Relaxed structures from a DFT study of an adlayer of chd on Al-terminated RuAl(100)

They can include metastable forms and reference structures, such as a clean host or a free molecule. Learned potentials proposed many of the starting structures, and made any amorphous part.

A slab (Al72C42H56Ru54), relaxed in rev-vdW-DF2 with the first 72 atoms held:
224
Lattice="12.6974 0 0 0 12.6974 0 0 0 27.5" pbc="T T F"
Al 0 0 6
Al 4.233 0 6
Al 8.465 0 6
Al 2.116 2.116 6
Al 6.349 2.116 6
Al 10.581 2.116 6
Al 0 4.233 6
Al 4.233 4.233 6
Al 8.465 4.233 6
Al 2.116 6.349 6
Al 6.349 6.349 6
Al 10.581 6.349 6
Al 0 8.465 6
Al 4.233 8.465 6
Al 8.465 8.465 6
Al 2.116 10.581 6
Al 6.349 10.581 6
Al 10.581 10.581 6
Ru 2.116 0 7.496
Ru 6.349 0 7.496
Ru 10.581 0 7.496
Ru 0 2.116 7.496
Ru 4.233 2.116 7.496
Ru 8.465 2.116 7.496
Ru 2.116 4.233 7.496
Ru 6.349 4.233 7.496
Ru 10.581 4.233 7.496
Ru 0 6.349 7.496
Ru 4.233 6.349 7.496
Ru 8.465 6.349 7.496
Ru 2.116 8.465 7.496
Ru 6.349 8.465 7.496
Ru 10.581 8.465 7.496
Ru 0 10.581 7.496
Ru 4.233 10.581 7.496
Ru 8.465 10.581 7.496
Al 0 0 8.993
Al 4.233 0 8.993
Al 8.465 0 8.993
Al 2.116 2.116 8.993
Al 6.349 2.116 8.993
Al 10.581 2.116 8.993
Al 0 4.233 8.993
Al 4.233 4.233 8.993
Al 8.465 4.233 8.993
Al 2.116 6.349 8.993
Al 6.349 6.349 8.993
Al 10.581 6.349 8.993
Al 0 8.465 8.993
Al 4.233 8.465 8.993
Al 8.465 8.465 8.993
Al 2.116 10.581 8.993
Al 6.349 10.581 8.993
Al 10.581 10.581 8.993
Ru 2.116 0 10.489
Ru 6.349 0 10.489
Ru 10.581 0 10.489
Ru 0 2.116 10.489
Ru 4.233 2.116 10.489
Ru 8.465 2.116 10.489
Ru 2.116 4.233 10.489
Ru 6.349 4.233 10.489
Ru 10.581 4.233 10.489
Ru 0 6.349 10.489
Ru 4.233 6.349 10.489
Ru 8.465 6.349 10.489
Ru 2.116 8.465 10.489
Ru 6.349 8.465 10.489
Ru 10.581 8.465 10.489
Ru 0 10.581 10.489
Ru 4.233 10.581 10.489
Ru 8.465 10.581 10.489
Al 12.677 4.219 11.934
Al 6.354 10.604 11.946
Al 4.227 0.012 11.982
Al 2.145 2.104 11.964
Al 6.391 2.13 11.998
Al 10.609 2.121 11.971
Al 4.246 4.246 11.976
Al 8.446 4.207 11.992
Al 6.336 6.335 11.988
Al 10.547 6.342 11.965
Al 2.157 6.368 11.966
Al 4.203 8.444 11.96
Al 8.486 8.438 11.974
Al 12.689 8.539 11.982
Al 2.079 10.579 11.997
Al 10.609 10.591 12.015
Al 8.457 12.676 11.979
Al 12.67 12.673 11.993
Ru 2.121 4.219 13.444
Ru 0.018 6.399 13.351
Ru 6.377 8.459 13.422
Ru 4.198 10.588 13.424
Ru 2.068 0.019 13.514
Ru 6.376 0.034 13.517
Ru 10.536 0.04 13.512
Ru 0.068 2.09 13.47
Ru 4.269 2.129 13.471
Ru 8.55 2.062 13.534
Ru 6.342 4.247 13.519
Ru 10.528 4.218 13.507
Ru 8.445 6.306 13.531
Ru 10.572 8.453 13.506
Ru 8.481 10.529 13.49
Ru 4.207 6.337 13.551
Ru 2.037 8.478 13.577
Ru 0.017 10.609 13.628
Al 12.69 4.258 14.654
Al 4.21 8.487 14.706
Al 6.325 10.585 14.712
Al 10.684 6.316 14.841
Al 4.239 0.011 14.899
Al 2.04 6.319 14.936
Al 12.623 0.01 15.048
Al 6.396 2.134 14.996
Al 10.712 2.193 15.048
Al 4.192 4.247 14.978
Al 6.284 6.375 15.015
Al 8.505 8.384 15.042
Al 10.551 10.561 15.009
Al 2.225 2.116 15.058
Al 8.442 4.185 15.077
Al 12.61 8.495 15.063
Al 2.191 10.637 15.104
Al 8.44 12.601 15.099
H 6.009 8.288 16.301
H 0.64 1.383 16.75
H 5.316 10.383 16.709
H 10.865 12.017 16.674
H 7.93 1.722 16.803
H 4.714 2.895 16.817
C 6.496 7.398 16.801
C 4.054 12.143 16.821
C 12.406 0.793 16.945
C 7.082 2.445 16.901
H 1.723 3.535 16.914
C 3.87 3.619 16.875
H 6.841 4.582 16.943
C 0.085 5.67 16.931
C 11.663 6.514 16.856
H 8.506 6.649 16.882
C 8.009 7.644 16.903
H 8.023 10.91 16.891
C 10.144 11.208 16.933
C 11.243 1.806 16.964
C 2.569 2.811 16.971
C 7.692 3.863 16.954
H 12.619 4.58 16.962
C 1.422 6.16 16.998
C 12.011 7.964 16.982
C 2.741 11.38 17.006
C 8.72 11.774 16.983
H 1.914 12.114 17.03
H 6.183 11.887 17.146
H 2.244 8.197 17.186
H 11.102 8.555 17.156
H 10.339 1.234 17.255
H 2.157 5.384 17.259
H 10.719 6.119 17.282
C 5.246 11.333 17.306
H 4.016 0.378 17.41
C 1.644 7.47 17.765
H 12.589 3.099 18.035
H 4.982 5.151 18.008
H 4.679 7.223 18.027
H 5.676 1.234 18.137
C 11.537 2.783 18.113
H 10.927 3.696 18.099
C 4.133 4.467 18.056
C 5.773 7.282 18.081
C 0.311 8.097 18.144
C 6.346 2.099 18.151
C 8.389 8.316 18.216
H 7.995 9.343 18.216
H 11.653 10.244 18.189
C 10.651 10.67 18.199
C 12.567 0.171 18.289
C 8.393 4.037 18.303
H 9.478 8.402 18.312
C 2.712 10.597 18.255
C 8.446 12.427 18.347
H 7.412 0.081 18.423
C 2.5 2.218 18.389
H 9.111 3.214 18.42
H 8.965 4.981 18.368
H 0.444 9.144 18.432
H 0.43 11.936 18.388
H 9.064 0.635 18.456
H 1.687 1.501 18.535
H 3.439 1.681 18.606
H 1.746 10.211 18.578
H 2.245 7.24 18.664
C 5.139 10.884 18.768
H 12.592 7.579 19.032
H 5.887 10.101 18.982
C 3.765 10.376 19.066
C 3.42 4.405 19.197
C 6.462 2.788 19.299
C 6.361 7.329 19.293
C 12.067 0.717 19.416
C 2.376 3.352 19.423
H 1.358 3.793 19.399
C 7.828 7.595 19.45
C 10.021 10.766 19.388
H 5.387 11.736 19.433
C 11.394 2.055 19.458
C 7.393 3.949 19.464
H 6.808 4.885 19.542
C 8.739 11.513 19.547
H 8.388 6.659 19.636
H 10.324 1.939 19.725
H 7.899 10.812 19.72
H 3.66 5.086 20.022
H 3.621 9.812 19.993
H 5.854 2.498 20.163
H 5.746 7.234 20.194
H 11.831 2.662 20.274
H 7.999 8.216 20.349
H 10.49 10.341 20.282
H 12.191 0.184 20.364
H 2.486 2.939 20.443
H 7.936 3.857 20.424
H 8.784 12.127 20.467

A slab (Al72C42H56Ru54), relaxed in rev-vdW-DF2 with the first 72 atoms held:
224
Lattice="12.6974 0 0 0 12.6974 0 0 0 27.5" pbc="T T F"
Al 0 0 6
Al 4.233 0 6
Al 8.465 0 6
Al 2.116 2.116 6
Al 6.349 2.116 6
Al 10.581 2.116 6
Al 0 4.233 6
Al 4.233 4.233 6
Al 8.465 4.233 6
Al 2.116 6.349 6
Al 6.349 6.349 6
Al 10.581 6.349 6
Al 0 8.465 6
Al 4.233 8.465 6
Al 8.465 8.465 6
Al 2.116 10.581 6
Al 6.349 10.581 6
Al 10.581 10.581 6
Ru 2.116 0 7.496
Ru 6.349 0 7.496
Ru 10.581 0 7.496
Ru 0 2.116 7.496
Ru 4.233 2.116 7.496
Ru 8.465 2.116 7.496
Ru 2.116 4.233 7.496
Ru 6.349 4.233 7.496
Ru 10.581 4.233 7.496
Ru 0 6.349 7.496
Ru 4.233 6.349 7.496
Ru 8.465 6.349 7.496
Ru 2.116 8.465 7.496
Ru 6.349 8.465 7.496
Ru 10.581 8.465 7.496
Ru 0 10.581 7.496
Ru 4.233 10.581 7.496
Ru 8.465 10.581 7.496
Al 0 0 8.993
Al 4.233 0 8.993
Al 8.465 0 8.993
Al 2.116 2.116 8.993
Al 6.349 2.116 8.993
Al 10.581 2.116 8.993
Al 0 4.233 8.993
Al 4.233 4.233 8.993
Al 8.465 4.233 8.993
Al 2.116 6.349 8.993
Al 6.349 6.349 8.993
Al 10.581 6.349 8.993
Al 0 8.465 8.993
Al 4.233 8.465 8.993
Al 8.465 8.465 8.993
Al 2.116 10.581 8.993
Al 6.349 10.581 8.993
Al 10.581 10.581 8.993
Ru 2.116 0 10.489
Ru 6.349 0 10.489
Ru 10.581 0 10.489
Ru 0 2.116 10.489
Ru 4.233 2.116 10.489
Ru 8.465 2.116 10.489
Ru 2.116 4.233 10.489
Ru 6.349 4.233 10.489
Ru 10.581 4.233 10.489
Ru 0 6.349 10.489
Ru 4.233 6.349 10.489
Ru 8.465 6.349 10.489
Ru 2.116 8.465 10.489
Ru 6.349 8.465 10.489
Ru 10.581 8.465 10.489
Ru 0 10.581 10.489
Ru 4.233 10.581 10.489
Ru 8.465 10.581 10.489
Al 12.676 4.222 11.932
Al 4.231 0.009 11.978
Al 2.157 2.104 11.968
Al 6.388 2.124 12.007
Al 10.604 2.122 11.977
Al 4.247 4.233 11.985
Al 8.447 4.207 11.992
Al 6.337 6.33 11.985
Al 10.547 6.348 11.964
Al 2.156 6.351 11.953
Al 8.489 8.443 11.974
Al 4.206 8.452 11.954
Al 12.681 8.532 11.971
Al 2.086 10.588 11.979
Al 6.358 10.615 11.95
Al 10.589 10.589 11.992
Al 8.447 12.682 11.991
Al 12.683 12.677 11.993
Ru 2.119 4.218 13.447
Ru 0.017 6.397 13.352
Ru 6.374 8.455 13.411
Ru 10.542 0.033 13.513
Ru 2.082 0.051 13.548
Ru 0.067 2.097 13.461
Ru 4.281 2.115 13.508
Ru 8.545 2.07 13.548
Ru 6.346 4.246 13.524
Ru 10.53 4.228 13.507
Ru 4.209 6.34 13.546
Ru 8.445 6.314 13.524
Ru 2.042 8.435 13.534
Ru 10.568 8.46 13.516
Ru 8.493 10.541 13.496
Ru 4.225 10.589 13.462
Ru 6.374 0.049 13.57
Ru 12.64 10.603 13.585
Al 12.685 4.263 14.653
Al 4.207 8.479 14.707
Al 6.364 10.571 14.704
Al 10.686 6.331 14.836
Al 2.102 10.586 14.753
Al 2.044 6.302 14.934
Al 4.231 12.676 14.858
Al 12.628 0.004 15.034
Al 10.72 2.195 15.038
Al 4.205 4.255 14.972
Al 6.283 6.38 15.014
Al 8.497 8.393 15.029
Al 12.625 8.493 15.035
Al 2.228 2.168 15.064
Al 6.423 2.167 15.052
Al 8.456 4.207 15.064
Al 10.529 10.555 15.061
Al 8.469 12.625 15.112
H 5.974 8.304 16.312
H 0.683 1.42 16.746
H 4.747 2.925 16.821
C 6.478 7.418 16.803
H 10.906 12.004 16.764
C 12.463 0.801 16.913
H 7.957 1.793 16.867
C 11.298 1.818 16.945
H 1.755 3.589 16.897
C 3.902 3.647 16.883
C 11.713 6.599 16.901
H 8.487 6.682 16.88
C 7.988 7.675 16.886
H 5.516 10.66 16.856
H 8.027 11.011 16.939
H 2.287 0.197 16.986
C 7.113 2.518 16.971
C 2.591 2.859 16.994
C 7.737 3.935 16.951
H 12.592 4.637 17.007
H 6.892 4.66 16.951
C 0.095 5.718 16.96
C 1.454 6.169 16.978
C 12.1 8.039 16.989
C 10.163 11.207 16.986
C 8.762 11.845 17.009
H 4.657 0.834 17.103
H 2.363 8.154 17.133
H 10.398 1.245 17.243
H 11.21 8.653 17.176
C 3.05 12.146 17.199
C 4.381 12.474 17.153
H 2.164 5.378 17.254
H 10.736 6.245 17.282
H 1.606 10.524 17.518
C 5.362 11.442 17.642
C 1.734 7.472 17.735
C 2.633 10.852 17.686
H 6.338 11.886 17.842
H 12.66 3.105 17.993
C 4.193 4.508 18.048
H 5.078 5.143 17.989
C 11.61 2.791 18.092
H 11.004 3.706 18.09
H 4.689 7.195 18.061
C 5.781 7.299 18.098
C 0.438 8.174 18.123
C 8.383 8.377 18.176
H 7.99 9.406 18.157
C 12.607 0.167 18.262
C 6.451 2.241 18.285
C 8.504 4.153 18.259
H 9.097 5.086 18.255
H 9.472 8.468 18.25
H 11.59 10.197 18.325
C 10.606 10.664 18.287
H 7.572 0.347 18.427
H 5.783 1.383 18.383
C 2.486 2.333 18.439
H 9.21 3.32 18.374
H 0.623 9.224 18.387
H 0.415 11.9 18.354
C 8.538 12.538 18.362
H 9.278 0.645 18.49
H 1.645 1.651 18.604
H 2.328 7.215 18.632
C 3.437 10.193 18.56
H 3.402 1.775 18.694
C 4.811 10.695 18.857
H 0.024 7.701 19.036
H 3.066 9.32 19.101
H 5.473 9.854 19.117
C 3.471 4.511 19.184
C 6.384 7.385 19.301
C 12.127 0.717 19.392
C 11.488 2.072 19.443
C 6.629 2.972 19.398
C 2.379 3.511 19.424
H 1.378 3.987 19.354
C 7.847 7.689 19.437
C 7.566 4.132 19.47
H 6.983 5.069 19.528
C 9.944 10.792 19.452
H 8.428 6.772 19.649
H 7.795 10.926 19.64
C 8.683 11.587 19.557
H 10.424 1.982 19.744
H 4.777 11.357 19.747
H 3.742 5.196 19.996
H 11.962 2.674 20.241
H 5.786 7.275 20.213
H 12.217 0.165 20.333
H 6.063 2.716 20.3
H 8.011 8.344 20.313
H 8.154 4.084 20.407
H 10.37 10.362 20.364
H 2.447 3.134 20.462
H 8.69 12.176 20.493

A slab (Al72C42H56Ru54), relaxed in rev-vdW-DF2 with the first 72 atoms held:
224
Lattice="12.6974 0 0 0 12.6974 0 0 0 27.5" pbc="T T F"
Al 0 0 6
Al 4.233 0 6
Al 8.465 0 6
Al 2.116 2.116 6
Al 6.349 2.116 6
Al 10.581 2.116 6
Al 0 4.233 6
Al 4.233 4.233 6
Al 8.465 4.233 6
Al 2.116 6.349 6
Al 6.349 6.349 6
Al 10.581 6.349 6
Al 0 8.465 6
Al 4.233 8.465 6
Al 8.465 8.465 6
Al 2.116 10.581 6
Al 6.349 10.581 6
Al 10.581 10.581 6
Ru 2.116 0 7.496
Ru 6.349 0 7.496
Ru 10.581 0 7.496
Ru 0 2.116 7.496
Ru 4.233 2.116 7.496
Ru 8.465 2.116 7.496
Ru 2.116 4.233 7.496
Ru 6.349 4.233 7.496
Ru 10.581 4.233 7.496
Ru 0 6.349 7.496
Ru 4.233 6.349 7.496
Ru 8.465 6.349 7.496
Ru 2.116 8.465 7.496
Ru 6.349 8.465 7.496
Ru 10.581 8.465 7.496
Ru 0 10.581 7.496
Ru 4.233 10.581 7.496
Ru 8.465 10.581 7.496
Al 0 0 8.993
Al 4.233 0 8.993
Al 8.465 0 8.993
Al 2.116 2.116 8.993
Al 6.349 2.116 8.993
Al 10.581 2.116 8.993
Al 0 4.233 8.993
Al 4.233 4.233 8.993
Al 8.465 4.233 8.993
Al 2.116 6.349 8.993
Al 6.349 6.349 8.993
Al 10.581 6.349 8.993
Al 0 8.465 8.993
Al 4.233 8.465 8.993
Al 8.465 8.465 8.993
Al 2.116 10.581 8.993
Al 6.349 10.581 8.993
Al 10.581 10.581 8.993
Ru 2.116 0 10.489
Ru 6.349 0 10.489
Ru 10.581 0 10.489
Ru 0 2.116 10.489
Ru 4.233 2.116 10.489
Ru 8.465 2.116 10.489
Ru 2.116 4.233 10.489
Ru 6.349 4.233 10.489
Ru 10.581 4.233 10.489
Ru 0 6.349 10.489
Ru 4.233 6.349 10.489
Ru 8.465 6.349 10.489
Ru 2.116 8.465 10.489
Ru 6.349 8.465 10.489
Ru 10.581 8.465 10.489
Ru 0 10.581 10.489
Ru 4.233 10.581 10.489
Ru 8.465 10.581 10.489
Al 0.015 4.212 11.942
Al 10.561 6.37 11.944
Al 4.261 0.026 11.957
Al 2.114 2.136 11.972
Al 6.328 2.139 11.987
Al 10.548 2.093 11.988
Al 8.446 4.197 11.972
Al 4.262 4.258 12.019
Al 2.182 6.343 11.981
Al 6.331 6.323 11.991
Al 4.213 8.428 11.981
Al 8.471 8.447 11.987
Al 0.007 8.518 11.976
Al 2.076 10.561 11.958
Al 6.374 10.602 11.979
Al 10.593 10.593 11.985
Al 8.479 12.684 11.989
Al 12.688 12.677 11.986
Ru 2.128 0.034 13.429
Ru 10.558 4.213 13.427
Ru 0.032 6.384 13.353
Ru 4.22 10.561 13.391
Ru 10.588 0.003 13.521
Ru 6.387 0.06 13.523
Ru 4.211 2.144 13.528
Ru 8.406 2.071 13.544
Ru 12.672 2.096 13.482
Ru 2.144 4.229 13.499
Ru 8.446 6.299 13.477
Ru 6.334 8.445 13.461
Ru 10.585 8.5 13.518
Ru 8.489 10.549 13.497
Ru 6.396 4.224 13.551
Ru 4.268 6.375 13.619
Ru 2.12 8.417 13.556
Ru 12.665 10.581 13.572
Al 12.675 4.298 14.71
Al 10.639 6.334 14.719
Al 2.12 10.581 14.713
Al 6.308 10.591 14.845
Al 4.243 12.678 14.77
Al 10.553 2.087 15.002
Al 2.076 2.182 15.014
Al 8.525 4.189 15.04
Al 2.08 6.292 14.978
Al 8.498 8.418 14.963
Al 12.673 8.419 14.989
Al 0.044 12.681 15.015
Al 4.26 4.263 15.054
Al 6.393 6.355 15.079
Al 4.245 8.485 15.097
Al 10.604 10.613 15.104
Al 8.472 12.626 15.057
Al 6.266 2.152 15.158
H 1.926 12.428 16.399
H 6.15 8.034 16.631
H 3.439 10.089 16.613
H 11.072 3.684 16.698
C 5.524 10.513 16.709
C 1.03 0.283 16.81
H 0.372 2.322 16.812
H 5.87 4.668 16.796
H 8.914 6.735 16.778
C 8.285 7.654 16.823
H 8.257 10.83 16.753
H 10.914 12.325 16.818
H 5.539 0.066 16.907
C 1.341 1.785 16.87
H 8.201 2.716 16.921
C 10.363 2.842 16.865
C 8.983 3.51 16.928
C 1.577 5.885 16.939
C 6.828 7.199 16.933
C 4.365 9.508 16.905
C 8.794 11.789 16.901
H 4.584 1.905 16.979
C 4.982 4.008 16.962
C 12.421 7.972 17.015
C 10.287 11.414 16.987
C 5.484 2.554 17.059
H 2.191 4.995 17.138
C 0.159 5.558 17.051
C 11.943 6.592 17.121
H 12.543 4.532 17.279
H 11.636 8.687 17.302
H 1.581 9.095 17.282
H 6.391 10.124 17.281
C 5.092 11.828 17.273
H 10.889 6.374 17.358
H 3 7.315 17.672
C 1.042 8.261 17.768
C 1.961 7.032 17.878
H 9.772 8.753 17.953
C 8.728 8.435 18.051
H 8.134 9.359 18.129
H 0.568 11.269 18.087
C 0.778 12.341 18.11
H 7.13 12.398 18.099
H 11.709 1.688 18.155
H 3.053 1.845 18.168
C 2.016 2.204 18.171
C 10.756 2.228 18.21
H 2.089 3.297 18.229
C 8.808 4.319 18.159
C 4.351 4.513 18.211
H 7.935 4.972 18.233
H 3.828 5.467 18.156
C 8.22 12.403 18.176
H 8.508 0.76 18.255
C 6.416 6.861 18.307
C 10.681 10.908 18.332
C 4.228 11.892 18.312
C 6.109 2.311 18.445
C 4.249 9.349 18.432
H 11.652 10.421 18.437
H 10.018 1.476 18.513
H 5.396 6.516 18.459
H 6.433 1.275 18.561
H 7.008 2.933 18.557
H 3.889 0.162 18.686
H 3.589 8.548 18.779
H 0.799 8.622 18.785
H 5.247 9.11 18.831
H 1.933 6.654 18.919
C 3.743 10.676 19.032
H 2.639 10.697 19.051
H 11.757 3.889 19.228
C 9.645 4.252 19.214
C 0.874 0.261 19.302
C 10.81 3.313 19.296
C 8.549 7.644 19.348
C 1.328 1.68 19.442
C 4.425 3.916 19.411
H 9.341 6.878 19.431
C 7.19 7.02 19.403
C 9.947 11.045 19.449
C 8.591 11.671 19.478
C 5.182 2.65 19.625
H 0.483 2.331 19.726
H 7.837 10.886 19.698
H 4.48 1.818 19.834
H 9.446 4.875 20.091
H 4.043 10.76 20.095
H 8.691 8.311 20.219
H 0.644 12.4 20.216
H 2.032 1.755 20.292
H 10.834 2.845 20.298
H 3.921 4.371 20.271
H 8.517 12.375 20.328
H 6.79 6.725 20.379
H 10.335 10.644 20.392
H 5.794 2.733 20.542

A slab (Al72C48H64Ru54), relaxed in rev-vdW-DF2 with the first 72 atoms held:
238
Lattice="12.6974 0 0 0 12.6974 0 0 0 27.5" pbc="T T F"
Al 0 0 6
Al 4.233 0 6
Al 8.465 0 6
Al 2.116 2.116 6
Al 6.349 2.116 6
Al 10.581 2.116 6
Al 0 4.233 6
Al 4.233 4.233 6
Al 8.465 4.233 6
Al 2.116 6.349 6
Al 6.349 6.349 6
Al 10.581 6.349 6
Al 0 8.465 6
Al 4.233 8.465 6
Al 8.465 8.465 6
Al 2.116 10.581 6
Al 6.349 10.581 6
Al 10.581 10.581 6
Ru 2.116 0 7.496
Ru 6.349 0 7.496
Ru 10.581 0 7.496
Ru 0 2.116 7.496
Ru 4.233 2.116 7.496
Ru 8.465 2.116 7.496
Ru 2.116 4.233 7.496
Ru 6.349 4.233 7.496
Ru 10.581 4.233 7.496
Ru 0 6.349 7.496
Ru 4.233 6.349 7.496
Ru 8.465 6.349 7.496
Ru 2.116 8.465 7.496
Ru 6.349 8.465 7.496
Ru 10.581 8.465 7.496
Ru 0 10.581 7.496
Ru 4.233 10.581 7.496
Ru 8.465 10.581 7.496
Al 0 0 8.993
Al 4.233 0 8.993
Al 8.465 0 8.993
Al 2.116 2.116 8.993
Al 6.349 2.116 8.993
Al 10.581 2.116 8.993
Al 0 4.233 8.993
Al 4.233 4.233 8.993
Al 8.465 4.233 8.993
Al 2.116 6.349 8.993
Al 6.349 6.349 8.993
Al 10.581 6.349 8.993
Al 0 8.465 8.993
Al 4.233 8.465 8.993
Al 8.465 8.465 8.993
Al 2.116 10.581 8.993
Al 6.349 10.581 8.993
Al 10.581 10.581 8.993
Ru 2.116 0 10.489
Ru 6.349 0 10.489
Ru 10.581 0 10.489
Ru 0 2.116 10.489
Ru 4.233 2.116 10.489
Ru 8.465 2.116 10.489
Ru 2.116 4.233 10.489
Ru 6.349 4.233 10.489
Ru 10.581 4.233 10.489
Ru 0 6.349 10.489
Ru 4.233 6.349 10.489
Ru 8.465 6.349 10.489
Ru 2.116 8.465 10.489
Ru 6.349 8.465 10.489
Ru 10.581 8.465 10.489
Ru 0 10.581 10.489
Ru 4.233 10.581 10.489
Ru 8.465 10.581 10.489
Al 8.466 12.685 11.934
Al 0.036 0.03 11.989
Al 2.123 2.089 11.969
Al 6.332 2.146 11.963
Al 10.626 2.096 11.986
Al 4.2 4.223 11.985
Al 12.662 4.228 11.953
Al 8.469 4.274 11.981
Al 2.12 6.34 11.955
Al 10.565 6.329 12.001
Al 6.383 6.387 11.988
Al 8.472 8.441 11.994
Al 0.016 8.471 11.994
Al 4.264 8.476 11.965
Al 10.57 10.544 11.959
Al 2.096 10.611 12.002
Al 6.332 10.582 11.983
Al 4.198 12.675 11.976
Ru 6.309 0.028 13.428
Ru 8.474 2.141 13.402
Ru 10.619 12.629 13.445
Ru 4.221 2.08 13.488
Ru 0.057 2.169 13.545
Ru 2.019 4.175 13.478
Ru 10.57 4.174 13.517
Ru 6.333 4.29 13.46
Ru 12.682 6.311 13.477
Ru 4.272 6.376 13.465
Ru 10.603 8.448 13.502
Ru 2.179 8.49 13.46
Ru 6.368 8.509 13.519
Ru 4.209 10.561 13.52
Ru 8.457 10.559 13.473
Ru 12.645 10.622 13.501
Ru 2.125 0.015 13.584
Ru 8.488 6.353 13.586
Al 8.464 0.013 14.665
Al 2.13 6.338 14.719
Al 4.171 4.238 14.841
Al 6.326 2.17 14.889
Al 0.067 8.413 14.903
Al 0.04 0.098 15.016
Al 10.529 1.988 14.962
Al 8.456 4.204 15.003
Al 10.621 6.329 15.035
Al 8.464 8.499 15.026
Al 2.016 10.593 15.04
Al 6.374 10.669 15.027
Al 4.225 12.687 15.034
Al 12.612 4.211 15.121
Al 6.405 6.408 15.051
Al 4.301 8.48 15.067
Al 10.553 10.521 15.076
Al 2.261 2.1 15.187
H 4.829 6.046 16.515
H 7.814 1.605 16.659
C 3.566 4.1 16.744
H 10.124 4.837 16.69
H 4.019 11.013 16.687
H 6.675 12.515 16.684
C 7.047 2.415 16.755
C 7.726 3.78 16.847
H 6.883 4.493 16.753
H 9.938 8.103 16.762
C 0.453 8.916 16.802
H 12.247 9.57 16.818
C 12.024 0.398 16.874
C 10.878 1.428 16.877
H 1.551 3.456 16.943
C 10.915 5.589 16.944
H 2.885 6.285 16.935
C 5.613 6.728 16.929
H 5.954 8.84 16.912
C 9.133 8.868 16.913
H 2.55 9.164 16.928
C 1.669 9.835 16.899
C 6.107 11.573 16.855
C 4.616 11.935 16.889
H 11.538 12.092 16.884
C 2.545 2.971 17.036
C 12.25 4.836 17.033
C 5.074 8.166 16.953
C 9.862 10.217 17.002
H 9.098 11.027 16.963
H 11.364 2.393 17.107
H 0.381 5.573 17.052
H 4.515 3.792 17.237
C 3.024 5.303 17.44
H 5.374 1.468 17.84
H 9.539 0.054 17.865
C 6.215 2.148 17.945
H 12.548 7.084 17.887
C 9.939 1.069 18.032
C 0.386 8.017 17.979
H 1.163 0.435 18.147
C 0.082 0.561 18.149
H 9.065 1.722 18.099
H 7.717 7.639 18.104
H 7.689 10.937 18.143
H 3.145 0.183 18.217
H 9.415 3.674 18.215
C 8.389 4.062 18.196
C 10.485 6.192 18.223
H 9.601 6.82 18.221
C 8.423 8.47 18.161
C 1.55 10.572 18.228
C 6.602 11.02 18.182
H 0.604 11.123 18.205
C 4.137 12.433 18.201
H 6.196 5.106 18.283
H 8.495 5.146 18.302
C 5.9 6.152 18.253
H 3.359 7.941 18.266
C 4.315 8.485 18.251
H 4.068 9.556 18.284
H 6.231 10.005 18.32
C 12.293 4.095 18.38
C 10.573 10.291 18.369
H 2.343 11.303 18.374
C 2.743 2.633 18.518
H 0.463 3.439 18.482
H 11.413 3.443 18.451
H 11.27 9.447 18.453
H 11.17 11.204 18.498
H 3.671 2.068 18.632
C 2.703 5.208 18.737
H 1.933 2.006 18.908
C 6.46 2.677 19.155
C 0.887 8.345 19.185
C 12.158 0.882 19.297
H 2.328 6.076 19.283
C 10.679 1.109 19.397
C 2.867 3.901 19.445
C 11.057 5.979 19.422
C 5.679 6.759 19.435
C 8.643 9.034 19.362
C 6.22 11.839 19.421
C 4.823 12.359 19.356
C 7.635 3.546 19.452
C 5.068 8.114 19.538
C 1.515 9.663 19.468
H 6.915 12.695 19.543
C 12.196 5.032 19.589
C 9.609 10.158 19.558
H 0.445 5.578 19.742
H 9.059 11.105 19.736
H 5.835 8.87 19.787
H 10.512 2.09 19.884
H 3.864 3.885 19.923
H 2.526 9.525 19.895
H 5.793 2.428 19.99
H 0.773 7.647 20.022
H 10.228 0.375 20.089
H 8.338 2.975 20.09
H 7.324 4.394 20.087
H 0.05 1.024 20.211
H 8.086 8.671 20.234
H 4.373 0.061 20.272
H 2.142 3.836 20.274
H 10.654 6.494 20.301
H 0.942 10.174 20.268
H 6.358 11.218 20.326
H 5.901 6.218 20.361
H 4.361 8.133 20.389
H 12.053 4.431 20.508
H 10.199 9.992 20.479
